Relaxed structures: I4/mmm Mn2Au(110) on Fm-3m Al(111)

1 cell of Mn2Au(110) on 3 of Al(111), with [1-11] along [1-21]; the film is strained by +4.2% and −0.2% in the plane and −2.2% along its normal. The learned potential PET-MAD placed the film on the substrate, for up to three pairs of terminations. DFT then relaxed up to 6 Å on each side of the interface, with the rest of the substrate held and the rest of the film rigid, and the same atoms of each slab alone.

The interface (18 Al, 5 Au and 10 Mn atoms), relaxed in r2SCAN+rVV10:
33
Lattice="0 4.8717 0 -4.219 -2.4359 0 0 0 35.84" pbc="T T F"
Al -1.408 0.803 6.554
Al -2.814 3.239 6.554
Al -0.002 3.239 6.554
Al -4.217 -0.816 8.873
Al -2.811 1.62 8.873
Al -1.405 4.056 8.873
Al -2.813 0 11.169
Al 0 0 11.169
Al -1.406 2.436 11.169
Al -2.813 -1.624 13.465
Al -1.406 0.812 13.465
Al 0 3.248 13.465
Al -1.419 -0.792 15.745
Al -0.021 1.629 15.745
Al -2.825 1.634 15.752
Al -4.217 -2.431 18.02
Al -2.837 0.007 18.02
Al -1.419 2.462 18.02
Au -1.432 0.834 20.14
Mn -2.84 -1.596 20.248
Mn -0.032 3.268 20.248
Mn -2.102 -0.395 22.526
Au -3.507 2.032 22.539
Mn -0.702 2.029 22.526
Mn -2.815 -1.596 24.87
Au -1.417 0.825 24.87
Mn -0.019 3.246 24.87
Mn -2.129 -0.408 27.156
Au -3.526 2.043 27.156
Mn -0.705 2.058 27.156
Mn -2.815 -1.596 29.443
Au -1.417 0.825 29.443
Mn -0.019 3.246 29.443

The strained slab of I4/mmm Mn2Au(110) alone (5 Au and 10 Mn atoms), relaxed in r2SCAN+rVV10:
15
Lattice="0 4.8717 0 -4.219 -2.4359 0 0 0 22.4" pbc="T T F"
Mn -2.817 -1.608 6.56
Au -1.415 0.821 6.589
Mn -0.013 3.25 6.561
Mn -2.123 -0.406 8.873
Au -3.524 2.039 8.881
Mn -0.707 2.047 8.874
Mn -2.813 -1.6 11.2
Au -1.415 0.82 11.2
Mn -0.017 3.241 11.2
Mn -2.127 -0.412 13.486
Au -3.524 2.038 13.486
Mn -0.703 2.053 13.486
Mn -2.813 -1.6 15.772
Au -1.415 0.82 15.772
Mn -0.017 3.241 15.772
